Relaxed structures from a DFT study of these cases:
- an O vacancy with added S near the interface of amorphous HfO2 on amorphous InGaZn4O7
- an O vacancy near the interface of amorphous HfO2 on amorphous InGaZn4O7

They can include metastable forms and reference structures, such as a clean host or a free molecule. Learned potentials proposed many of the starting structures, and made any amorphous part.

A periodic cell (Ga11Hf40In11O156SZn44, charge +1, net moment 1 μB), relaxed in r2SCAN:
263
Lattice="11 0 0 0 11 0 0 0 26.5684" pbc="T T T"
O 4.407 8.6 0.103
O 2.961 6.45 0.649
O 10.944 7.11 0.551
In 1.483 2.524 0.846
O 6.769 8.957 0.918
O 9.716 9.487 0.881
Zn 7.34 7.1 1.119
Zn 0.126 10.804 1.054
O 1.905 9.99 1.222
O 6.176 5.542 1.293
Zn 5.889 1.79 1.447
Zn 2.879 8.366 1.435
O 1.28 4.479 1.471
O 5.181 10.97 1.501
In 7.983 10.498 1.599
O 10.854 1.572 2.008
Zn 4.429 5.984 1.977
Zn 3.324 0.049 2.107
Zn 10.155 7.91 2.191
O 7.788 1.443 2.275
O 2.622 1.836 2.463
O 5.362 3.261 2.545
Zn 5.534 9.128 2.523
O 8.892 4.121 2.645
Zn 6.915 4.35 2.683
Ga 9.289 2.357 2.759
O 8.41 7.248 2.782
O 4.22 7.79 2.845
Zn 1.458 5.171 3.224
O 3.441 5.407 3.601
O 0.098 6.503 3.637
O 7.04 9.951 3.578
Zn 0.972 1.827 3.71
In 3.724 3.2 3.742
O 10.254 9.166 3.901
O 3.972 10.553 3.965
In 9.036 5.692 4.11
Zn 5.767 0.225 4.374
O 1.703 3.513 4.42
O 9.942 1.863 4.494
O 2.176 8.346 4.527
Zn 8.199 8.681 4.462
O 7.085 4.861 4.601
Ga 3.596 7.03 4.596
Zn 10.126 10.931 4.712
Ga 0.395 7.945 4.764
O 5.026 2.046 5.017
O 1.266 0.283 5.071
Ga 2.733 10.013 5.151
Zn 6.373 3.343 5.468
O 8.263 7.18 5.668
O 5.048 7.376 5.673
Zn 1.044 4.67 5.901
O 10.048 4.942 5.851
Zn 9.561 3.045 6.091
Zn 6.518 6.129 6.066
O 8.879 10.364 6.094
O 2.381 6.085 6.233
O 5.987 10.822 6.374
Ga 1.187 1.325 6.628
O 0.091 7.922 6.573
O 7.77 2.39 6.723
Zn 5.356 8.96 6.726
Zn 4.67 1.298 6.761
Ga 7.671 0.475 6.923
O 0.454 2.966 6.907
O 5.384 4.505 6.875
O 3.267 9.456 6.872
In 9.47 6.544 7.307
Zn 10.175 9.537 7.345
O 2.852 1.099 7.4
Zn 3.712 5.263 7.426
Zn 1.983 7.628 7.55
O 0.123 0.246 7.698
O 7.671 5.489 7.991
O 6.346 8.312 8.339
In 6.635 3.61 8.391
O 5.237 2.011 8.497
Ga 2.653 10.422 8.459
O 7.679 0.239 8.746
Zn 0.67 3.896 8.675
O 10.749 5.606 8.72
O 2.633 4.106 8.82
O 3.514 6.848 8.822
O 9.409 8.386 8.772
O 1.491 9.026 8.897
Zn 3.311 2.317 9.182
Ga 0.238 0.919 9.413
Zn 4.619 8.332 9.406
Zn 5.75 0.516 9.59
In 6.714 6.426 9.584
O 4.202 10.225 9.591
O 2.026 0.73 9.832
O 10.701 2.603 9.77
In 7.698 9.322 9.775
O 5.384 4.832 10.114
In 10.916 8.957 10.303
Zn 8.328 1.325 10.416
O 7.41 3.059 10.396
In 3.331 5.44 10.401
Ga 10.246 5.932 10.425
O 10.076 10.92 10.399
O 8.405 6.139 10.883
O 6.021 7.975 10.855
O 4.04 2.022 11.028
O 6.902 0.025 11.12
O 0.398 7.147 11.199
Zn 5.588 3.203 11.319
In 3.338 10.95 11.508
Zn 8.38 4.26 11.601
O 8.858 8.925 11.55
Zn 10.857 2.663 11.695
O 10.378 4.549 11.676
O 2.296 4.516 11.965
O 1.563 9.806 11.974
O 3.627 6.836 12.105
Zn 2.016 7.947 12.154
Zn 9.432 10.667 12.271
O 9.182 1.652 12.366
Zn 2.71 2.647 12.38
Zn 8.221 7.383 12.542
Ga 5.115 7.836 12.516
O 4.678 9.652 12.631
Zn 6.472 10.43 12.853
O 0.959 1.853 13.034
Zn 0.181 5.6 13.096
O 5.389 3.458 13.262
O 6.433 6.858 13.399
O 3.645 0.918 13.486
O 8.241 4.202 13.567
Zn 2.919 5.304 13.624
Zn 1.118 10.893 13.701
O 1.443 7.032 13.796
Zn 6.407 4.932 13.936
O 9.556 6.725 13.858
O 10.178 9.95 13.938
Ga 8.756 2.489 13.981
Zn 10.842 8.12 14.329
O 7.189 9.293 14.251
O 2.768 3.308 14.373
S 6.901 1.268 14.514
Zn 4.028 10.241 14.58
O 10.829 4.39 14.687
Hf 4.49 2.338 14.764
O 4.49 8.187 14.813
O 2.142 9.648 14.889
Hf 0.908 2.684 15.04
O 9.791 1.924 15.397
Hf 9.199 5.385 15.428
Hf 8.771 9.989 15.385
O 3.041 5.754 15.521
Hf 2.575 7.719 15.516
Hf 6.402 7.751 15.53
O 1.158 0.82 15.606
O 7.148 5.826 15.606
O 7.431 0.617 15.986
O 4.676 0.667 16.064
O 4.966 3.776 16.135
O 8.541 8.135 16.11
O 0.626 7.88 16.182
O 8.211 3.802 16.292
O 10.232 9.958 16.678
O 1.752 3.319 16.817
Hf 1.341 10.328 16.939
O 5.978 9.135 17.004
O 5.329 6.592 17.056
Hf 3.314 4.648 17.204
O 2.888 8.827 17.249
Hf 8.853 2.141 17.343
O 9.826 5.969 17.251
Hf 6.565 4.727 17.421
Hf 5.794 0.08 17.641
Hf 10.208 7.954 17.596
O 2.066 0.721 18.137
O 10.349 0.986 18.223
O 10.2 3.461 18.211
Hf 4.451 7.926 18.242
O 7.285 2.971 18.378
O 2.968 6.294 18.37
O 7.712 0.428 18.482
Hf 0.964 2.296 18.553
O 4.868 4.314 18.56
O 0.354 9.434 18.705
O 7.623 5.863 18.766
O 8.747 8.694 18.871
O 4.728 9.933 18.93
O 5.169 1.513 19.202
O 2.321 3.858 19.204
Hf 9.484 5.118 19.264
O 0.304 6.921 19.32
Hf 9.45 10.593 19.497
O 5.622 7.486 19.851
Hf 4.18 3.275 20.134
Hf 1.818 5.699 20.145
Hf 7.184 2.059 20.293
Hf 7.663 7.74 20.292
Hf 1.103 8.809 20.447
O 0.653 2.026 20.544
O 8.589 3.72 20.481
O 8.981 1.187 20.643
O 2.418 10.342 20.609
Hf 4.372 10.997 20.558
O 10.936 4.706 20.737
O 2.764 7.585 20.677
O 8.989 6.457 20.936
O 5.897 3.43 21.127
O 10.883 10.383 21.059
O 3.369 1.683 21.198
O 3.554 4.982 21.221
O 8.375 9.558 21.213
O 6.254 0.477 21.3
Hf 10.003 2.747 21.58
Hf 4.71 7.411 21.712
Hf 1.594 0.749 21.89
O 4.724 9.488 21.897
O 10.973 7.984 22.062
O 6.734 8.024 22.158
O 1.409 5.923 22.328
Hf 10.197 5.921 22.514
O 7.86 2.512 22.639
O 5.784 5.9 22.611
Hf 6.627 10.069 22.706
O 10.812 1.167 22.93
O 1.727 3.189 22.925
Hf 9.94 9.863 22.877
Hf 6.576 4.084 22.986
O 1.586 9.719 23.034
O 10.303 3.951 23.198
Hf 2.928 4.628 23.169
O 8.287 5.493 23.442
O 3.594 7.31 23.387
Hf 1.558 7.698 23.481
O 8.322 10.895 23.526
O 4.638 3.492 23.621
O 2.345 0.965 23.827
O 8.873 8.259 23.759
Hf 7.123 7.097 24.101
O 5.761 0.604 24.154
Hf 0.539 2.446 24.506
O 10.956 6.723 24.472
O 6.103 8.906 24.488
Hf 7.763 1.492 24.657
Hf 4.084 1.88 24.843
O 2.443 5.676 24.842
O 10.769 9.704 24.784
Zn 9.161 4.13 24.919
O 7.21 3.574 24.959
O 9.552 2.09 25.105
Hf 1.86 10.41 25.103
O 5.615 6.095 25.224
O 2.134 8.375 25.302
Hf 3.921 7.125 25.485
O 2.427 2.925 25.566
O 3.717 0.026 25.738
O 0.006 4.1 25.728
Hf 9.854 8.11 25.665
O 8.185 7.023 25.906
O 0.818 0.911 26.054
Hf 5.588 10.161 26.066
O 7.321 0.341 26.281
O 5.16 2.571 26.346
Zn 5.931 4.386 26.268
Hf 1.097 5.648 26.416

A periodic cell (Ga11Hf40In11O156SZn44, charge +2), relaxed in r2SCAN:
263
Lattice="11 0 0 0 11 0 0 0 26.5684" pbc="T T T"
O 4.409 8.632 0.139
O 10.968 7.123 0.553
O 2.979 6.475 0.652
In 1.496 2.515 0.858
O 6.8 8.968 0.896
O 9.729 9.498 0.869
Zn 0.164 10.79 1.039
Zn 7.358 7.106 1.105
O 6.192 5.549 1.309
Zn 5.921 1.798 1.437
Zn 2.872 8.367 1.44
O 1.886 9.975 1.416
O 1.321 4.478 1.479
O 5.194 10.98 1.53
In 8.001 10.513 1.584
O 10.875 1.566 2.014
Zn 4.436 5.989 1.959
Zn 3.343 0.046 2.142
Zn 10.176 7.921 2.178
O 7.808 1.438 2.312
O 2.642 1.84 2.478
Zn 5.561 9.126 2.478
O 5.412 3.242 2.594
O 8.92 4.115 2.654
Zn 6.949 4.358 2.669
Ga 9.315 2.351 2.757
O 8.433 7.244 2.78
O 4.261 7.79 2.851
Zn 1.481 5.158 3.233
O 3.462 5.408 3.61
O 7.057 9.938 3.574
Zn 0.996 1.813 3.712
In 3.739 3.198 3.735
O 0.114 6.473 3.655
O 10.276 9.14 3.9
O 3.983 10.543 4
In 9.061 5.686 4.105
Zn 5.778 0.198 4.367
O 1.726 3.499 4.441
Zn 8.21 8.653 4.432
O 9.964 1.844 4.495
O 2.197 8.312 4.548
O 7.111 4.854 4.606
Ga 3.653 7.051 4.553
Zn 10.145 10.909 4.682
Ga 0.413 7.918 4.765
O 5.024 2.02 5.025
O 1.271 0.261 5.077
Ga 2.732 9.991 5.155
Zn 6.364 3.327 5.399
O 8.274 7.169 5.67
O 5.046 7.344 5.713
Zn 1.036 4.64 5.914
O 10.042 4.918 5.859
Zn 9.563 3.022 6.071
Zn 6.534 6.111 6.062
O 8.901 10.358 6.073
O 2.342 6.039 6.292
O 5.985 10.801 6.385
Ga 1.185 1.298 6.631
O 0.088 7.902 6.57
O 7.766 2.368 6.701
Zn 5.349 8.941 6.747
Zn 4.666 1.283 6.761
Ga 7.681 0.448 6.893
O 0.44 2.929 6.914
O 5.387 4.46 6.855
O 3.26 9.431 6.876
In 9.474 6.525 7.303
Zn 10.171 9.512 7.331
O 2.853 1.077 7.403
Zn 3.721 5.228 7.4
Zn 1.978 7.582 7.559
O 0.151 0.196 7.709
O 7.651 5.474 7.979
In 6.667 3.568 8.325
O 6.339 8.291 8.365
Ga 2.624 10.378 8.445
O 5.237 1.988 8.521
O 7.701 0.199 8.706
Zn 0.67 3.869 8.676
O 10.713 5.557 8.727
O 2.635 4.062 8.803
O 3.558 6.809 8.818
O 9.411 8.355 8.756
O 1.492 8.965 8.914
Zn 3.281 2.268 9.173
Ga 0.218 0.89 9.42
Zn 5.768 0.408 9.485
Zn 4.617 8.303 9.454
In 6.691 6.372 9.589
O 4.185 10.194 9.563
O 2.007 0.684 9.817
O 10.708 2.579 9.776
In 7.711 9.271 9.77
O 5.379 4.762 10.123
O 7.444 3.027 10.323
In 10.901 8.923 10.315
Zn 8.322 1.276 10.403
In 3.332 5.405 10.373
Ga 10.213 5.885 10.431
O 10.05 10.886 10.392
O 8.375 6.107 10.882
O 6.013 7.878 10.88
O 6.891 10.942 11.039
O 3.981 1.962 11.052
Zn 5.6 3.034 11.117
O 0.37 7.104 11.188
O 8.848 8.867 11.539
In 3.288 10.912 11.479
Zn 8.308 4.247 11.632
Zn 10.806 2.65 11.708
O 10.325 4.531 11.711
O 2.306 4.472 11.903
O 1.536 9.778 11.96
O 3.592 6.8 12.067
Zn 1.99 7.924 12.152
Zn 9.375 10.638 12.264
O 9.136 1.652 12.358
Zn 2.676 2.625 12.375
Ga 5.093 7.748 12.546
O 4.64 9.576 12.506
Zn 8.177 7.342 12.572
Zn 6.389 10.448 12.803
O 0.946 1.828 13.006
Zn 0.07 5.661 13.114
O 5.684 2.889 13.159
O 6.386 6.78 13.476
O 3.615 0.778 13.592
O 8.124 4.227 13.578
Zn 2.807 5.344 13.556
Zn 1.024 10.881 13.724
O 1.413 7.014 13.771
S 6.543 1.615 13.908
O 9.519 6.772 13.916
O 10.154 9.998 13.9
Ga 8.686 2.511 13.991
O 7.171 9.403 14.231
O 2.77 3.281 14.303
Zn 6.338 4.826 14.279
Zn 10.837 8.188 14.375
Zn 3.865 10.016 14.376
O 10.81 4.401 14.678
O 4.432 8.174 14.773
Hf 4.357 2.182 14.938
O 1.981 9.541 14.895
Hf 0.889 2.696 15.004
O 9.784 1.893 15.314
O 3.044 5.738 15.43
Hf 8.745 10.088 15.429
Hf 9.246 5.425 15.509
Hf 6.403 7.801 15.542
O 1.249 0.856 15.589
Hf 2.482 7.662 15.605
O 7.252 5.937 15.725
O 5.167 3.935 15.761
O 8.22 3.801 16.245
O 0.555 7.57 16.178
O 8.457 8.264 16.19
O 7.628 0.527 16.313
O 4.616 0.906 16.391
O 10.393 9.865 16.539
O 1.776 3.353 16.759
O 5.294 6.628 17.033
O 5.872 9.169 16.975
Hf 1.379 10.413 16.992
Hf 3.291 4.723 17.15
Hf 8.776 2.088 17.291
O 2.845 8.888 17.266
Hf 6.595 4.747 17.421
O 9.742 6.022 17.353
Hf 10.21 8.021 17.619
Hf 5.919 0.128 17.679
O 2.035 0.829 18.173
O 10.285 0.992 18.193
O 10.189 3.493 18.18
O 2.911 6.337 18.249
Hf 4.474 8.02 18.228
O 7.299 2.996 18.373
O 4.834 4.191 18.358
Hf 0.921 2.395 18.554
O 0.336 9.517 18.712
O 7.661 0.487 18.824
O 7.557 5.849 18.817
O 8.739 8.759 18.898
O 4.813 9.965 18.975
O 2.309 3.913 19.169
O 5.199 1.543 19.262
Hf 9.425 5.09 19.282
O 0.366 7.041 19.35
Hf 9.448 10.652 19.58
O 5.625 7.507 19.835
Hf 4.19 3.272 20.081
Hf 1.817 5.743 20.122
Hf 7.208 2.045 20.348
Hf 7.66 7.778 20.304
Hf 1.115 8.834 20.439
O 0.654 2.069 20.542
O 8.591 3.707 20.512
Hf 4.392 0.034 20.576
O 2.804 7.619 20.606
O 2.438 10.379 20.579
O 10.935 4.754 20.717
O 9.025 1.199 20.794
O 9 6.492 20.913
O 5.887 3.487 21.091
O 10.914 10.414 21.094
O 3.358 1.74 21.173
O 3.561 5.019 21.166
O 8.386 9.579 21.267
O 6.231 0.53 21.407
Hf 10.037 2.776 21.612
Hf 4.702 7.446 21.695
Hf 1.609 0.772 21.868
O 4.724 9.509 21.914
O 10.969 8.031 22.081
O 6.73 8.039 22.162
O 1.417 5.983 22.3
Hf 10.202 5.961 22.497
O 5.742 5.929 22.632
O 7.819 2.532 22.67
Hf 6.611 10.084 22.752
Hf 9.909 9.897 22.878
O 10.851 1.21 22.952
O 1.742 3.278 22.961
Hf 6.558 4.114 22.971
O 1.663 9.744 23.012
Hf 2.968 4.706 23.137
O 10.307 4.001 23.214
O 8.273 5.53 23.401
O 3.574 7.322 23.369
Hf 1.544 7.736 23.494
O 4.64 3.517 23.63
O 8.31 10.923 23.572
O 2.39 1.016 23.792
O 8.848 8.295 23.785
Hf 7.116 7.107 24.105
O 5.745 0.606 24.214
Hf 0.557 2.499 24.515
O 10.954 6.738 24.473
O 6.062 8.907 24.51
Hf 7.762 1.542 24.671
O 10.806 9.687 24.749
O 2.455 5.707 24.845
Hf 4.085 1.916 24.86
Zn 9.158 4.174 24.923
O 7.216 3.628 24.964
Hf 1.873 10.452 25.029
O 9.556 2.125 25.104
O 5.612 6.129 25.247
O 2.159 8.429 25.306
Hf 3.927 7.178 25.479
O 2.425 2.938 25.599
O 0 4.127 25.749
Hf 9.859 8.116 25.66
O 3.691 0.06 25.775
O 8.206 6.997 25.903
O 0.83 0.907 26.044
Hf 5.576 10.199 26.072
O 7.301 0.4 26.315
Zn 5.935 4.419 26.263
O 5.165 2.609 26.369
Hf 1.117 5.652 26.422

A periodic cell (Ga11Hf40In11O156SZn44), relaxed in r2SCAN:
263
Lattice="11 0 0 0 11 0 0 0 26.5684" pbc="T T T"
O 4.384 8.617 0.145
O 10.942 7.116 0.556
O 2.947 6.475 0.668
In 1.475 2.511 0.842
O 6.774 8.966 0.907
O 9.714 9.498 0.868
Zn 7.343 7.106 1.118
Zn 0.156 10.782 1.052
O 6.18 5.545 1.317
Zn 5.907 1.79 1.418
O 1.288 4.472 1.473
Zn 2.861 8.363 1.464
O 1.864 9.962 1.478
O 5.174 10.977 1.522
In 7.987 10.509 1.583
O 10.86 1.571 2.016
Zn 4.43 6.01 1.967
Zn 3.329 0.056 2.146
Zn 10.164 7.928 2.179
O 7.802 1.44 2.309
O 2.633 1.856 2.467
Zn 5.545 9.137 2.505
O 5.398 3.24 2.563
O 8.899 4.121 2.681
Zn 6.923 4.36 2.703
Ga 9.303 2.358 2.773
O 8.425 7.258 2.785
O 4.252 7.794 2.875
Zn 1.48 5.171 3.215
O 3.46 5.414 3.61
O 0.12 6.495 3.646
O 7.055 9.954 3.573
Zn 0.993 1.839 3.703
In 3.746 3.209 3.734
O 10.281 9.166 3.892
O 4.002 10.574 3.996
In 9.041 5.713 4.12
Zn 5.797 0.243 4.363
O 1.729 3.519 4.433
O 9.973 1.869 4.507
Zn 8.223 8.707 4.476
O 7.085 4.883 4.626
Ga 3.64 7.039 4.6
O 2.208 8.342 4.56
Zn 10.171 10.932 4.699
Ga 0.42 7.945 4.752
O 5.044 2.062 5.023
O 1.287 0.29 5.068
Ga 2.755 10.022 5.157
Zn 6.388 3.357 5.493
O 8.279 7.196 5.673
O 5.063 7.365 5.717
Zn 1.052 4.691 5.9
O 10.052 4.956 5.855
Zn 9.575 3.062 6.098
Zn 6.538 6.129 6.119
O 8.906 10.36 6.062
O 2.39 6.082 6.265
O 6.021 10.84 6.365
Ga 1.202 1.354 6.613
O 0.105 7.923 6.555
O 7.785 2.41 6.703
Zn 5.382 8.978 6.734
Zn 4.688 1.305 6.757
Ga 7.715 0.497 6.889
O 0.478 2.996 6.903
O 5.362 4.477 6.901
O 3.319 9.484 6.868
In 9.471 6.564 7.318
Zn 10.23 9.556 7.336
O 2.865 1.12 7.374
Zn 3.72 5.285 7.475
Zn 2 7.635 7.55
O 0.103 0.301 7.662
O 7.626 5.519 7.978
O 6.363 8.331 8.341
Ga 2.679 10.452 8.442
O 5.232 1.987 8.513
In 6.573 3.635 8.463
O 7.745 0.264 8.694
Zn 0.686 3.915 8.682
O 10.716 5.59 8.716
O 9.449 8.38 8.728
O 3.521 6.867 8.85
O 1.475 9.079 8.809
O 2.642 4.131 8.867
Zn 3.332 2.341 9.222
Ga 0.243 0.935 9.395
Zn 4.638 8.348 9.442
Zn 5.798 0.46 9.522
In 6.712 6.434 9.618
O 4.202 10.241 9.579
In 7.776 9.309 9.735
O 2.041 0.758 9.799
O 10.727 2.621 9.755
O 5.381 4.828 10.105
In 10.983 8.96 10.306
O 10.107 10.893 10.345
Zn 8.28 1.316 10.44
O 7.405 3.083 10.396
Ga 10.28 5.942 10.444
In 3.33 5.459 10.459
O 8.43 6.153 10.859
O 6.024 7.968 10.856
O 6.942 10.866 10.987
O 4.004 2.102 11.081
O 0.529 7.124 11.082
Zn 5.603 3.209 11.516
O 8.969 8.887 11.498
In 3.327 10.997 11.513
Zn 8.398 4.288 11.598
Zn 10.817 2.675 11.688
O 10.393 4.574 11.692
O 1.567 9.803 11.908
O 2.221 4.598 12.045
O 3.662 6.866 12.087
Zn 2.05 7.963 12.175
Zn 9.509 10.647 12.241
O 9.194 1.625 12.271
Zn 2.647 2.682 12.412
Zn 8.284 7.416 12.545
Ga 5.128 7.881 12.555
O 4.672 9.69 12.576
Zn 6.462 10.475 12.803
O 0.921 1.856 13.007
Zn 0.533 5.466 13.05
O 4.981 4.076 13.248
S 6.481 1.658 13.441
O 6.519 6.981 13.389
O 3.503 0.894 13.496
O 8.227 4.218 13.547
Zn 3.352 5.156 13.635
Zn 1.127 10.898 13.703
O 1.399 7.113 13.785
Ga 8.543 2.406 13.878
Zn 6.444 5.046 13.946
O 9.516 6.76 13.91
O 10.209 10.009 13.916
O 7.203 9.44 14.247
Zn 10.788 8.151 14.335
O 2.729 3.233 14.401
O 10.883 4.394 14.635
Zn 4.055 10.242 14.563
O 4.505 8.177 14.725
Hf 4.474 2.296 14.796
O 2.169 9.666 14.879
Hf 0.873 2.66 15.022
O 9.645 1.851 15.239
Hf 9.235 5.34 15.349
Hf 8.741 10.197 15.395
O 3.045 5.74 15.493
Hf 2.565 7.697 15.456
Hf 6.465 7.816 15.507
O 1.076 0.809 15.613
O 7.19 5.884 15.6
O 4.704 0.688 16.026
O 4.957 3.75 16.12
O 8.159 3.805 16.246
O 0.642 7.91 16.191
O 8.46 8.316 16.16
O 7.595 0.542 16.387
O 10.26 9.982 16.641
O 1.73 3.301 16.807
Hf 1.331 10.274 16.897
O 5.358 6.605 17.027
O 5.896 9.144 16.974
Hf 8.741 2.116 17.235
Hf 3.288 4.634 17.186
O 9.782 6.029 17.171
O 2.905 8.796 17.209
Hf 6.556 4.739 17.389
Hf 10.128 8.015 17.524
Hf 5.873 0.097 17.617
O 1.954 0.702 18.12
O 10.211 3.517 18.108
Hf 4.476 7.956 18.196
O 10.177 1.034 18.274
O 7.227 2.899 18.332
O 2.947 6.27 18.356
Hf 0.894 2.301 18.527
O 4.851 4.319 18.537
O 0.329 9.411 18.68
O 7.634 5.819 18.754
O 7.536 0.341 18.902
O 8.739 8.684 18.927
O 4.762 9.925 18.935
O 5.101 1.517 19.198
O 2.298 3.829 19.199
Hf 9.519 5.116 19.202
O 0.261 6.869 19.321
Hf 9.374 10.617 19.554
O 5.612 7.454 19.845
Hf 4.179 3.251 20.101
Hf 1.814 5.69 20.109
Hf 7.188 2.004 20.293
Hf 7.643 7.715 20.309
O 8.611 3.654 20.407
Hf 1.063 8.792 20.413
O 0.614 2.014 20.535
Hf 4.349 10.99 20.536
O 2.391 10.324 20.572
O 10.916 4.689 20.745
O 2.724 7.575 20.672
O 8.964 1.136 20.819
O 8.955 6.419 20.943
O 5.887 3.418 21.117
O 10.864 10.362 21.068
O 3.324 1.679 21.178
O 3.544 4.994 21.207
O 8.334 9.535 21.283
O 6.167 0.516 21.397
Hf 9.985 2.747 21.581
Hf 4.673 7.39 21.687
Hf 1.574 0.732 21.849
O 4.696 9.461 21.882
O 10.936 7.986 22.073
O 6.694 8 22.174
O 1.384 5.931 22.331
Hf 10.194 5.903 22.482
O 5.737 5.889 22.641
O 7.849 2.534 22.683
Hf 6.574 10.055 22.717
Hf 9.872 9.874 22.859
O 10.821 1.154 22.956
O 1.715 3.236 22.951
Hf 6.537 4.073 22.977
O 1.621 9.717 23.006
O 10.286 3.945 23.213
Hf 2.931 4.664 23.155
O 8.263 5.492 23.444
O 3.562 7.293 23.38
Hf 1.528 7.706 23.469
O 4.614 3.483 23.63
O 8.269 10.892 23.564
O 2.361 0.985 23.785
O 8.824 8.27 23.788
Hf 7.094 7.083 24.104
O 5.716 0.595 24.218
Hf 0.522 2.468 24.496
O 10.945 6.722 24.484
O 6.039 8.893 24.509
Hf 7.747 1.514 24.66
O 10.768 9.68 24.745
Hf 4.057 1.881 24.849
Zn 9.128 4.148 24.911
O 2.446 5.678 24.866
O 7.175 3.585 24.979
Hf 1.834 10.427 25.008
O 9.533 2.096 25.122
O 5.586 6.114 25.259
O 2.132 8.409 25.292
Hf 3.9 7.162 25.485
O 2.39 2.916 25.575
Hf 9.839 8.101 25.649
O 10.974 4.109 25.744
O 3.658 0.026 25.769
O 8.179 6.998 25.914
O 0.812 0.882 26.051
Hf 5.552 10.18 26.068
O 7.272 0.392 26.318
Zn 5.901 4.4 26.275
O 5.106 2.599 26.372
Hf 1.082 5.645 26.412
